Relaxed crystal structures

NaPbI3 (P3m1), relaxed in r2SCAN+rVV10:
{"group": "P3m1", "cell": {"a": 4.698, "c": 10.318}, "sites": [["Pb", "1a", 0, 0, 0], ["I", "1b", "1/3", "2/3", 0.8359], ["I", "1c", "2/3", "1/3", 0.1868], ["Na", "1b", "1/3", "2/3", 0.4177], ["I", "1a", 0, 0, 0.5329]]}

PbICl (P-3m1), relaxed in r2SCAN+rVV10:
{"group": "P-3m1", "cell": {"a": 4.463, "c": 12.542}, "sites": [["Pb", "2c", 0, 0, 0.2884], ["I", "2d", "1/3", "2/3", 0.1332], ["Cl", "2d", "1/3", "2/3", 0.6025]]}

CsPbI3 (P4/mmm), relaxed in r2SCAN+rVV10:
{"group": "P4/mmm", "cell": {"a": 4.674, "c": 10.325}, "sites": [["Pb", "1a", 0, 0, 0], ["I", "1c", 0.5, 0.5, 0], ["I", "2g", 0, 0, 0.3018], ["Cs", "1d", 0.5, 0.5, 0.5]]}

Pb2I3Br (P3m1), relaxed in r2SCAN+rVV10:
{"group": "P3m1", "cell": {"a": 4.525, "c": 13.688}, "sites": [["Pb", "1a", 0, 0, 0], ["Pb", "1a", 0, 0, 0.5201], ["I", "1b", "1/3", "2/3", 0.1393], ["I", "1c", "2/3", "1/3", 0.3809], ["I", "1c", "2/3", "1/3", 0.8615], ["Br", "1b", "1/3", "2/3", 0.6359]]}
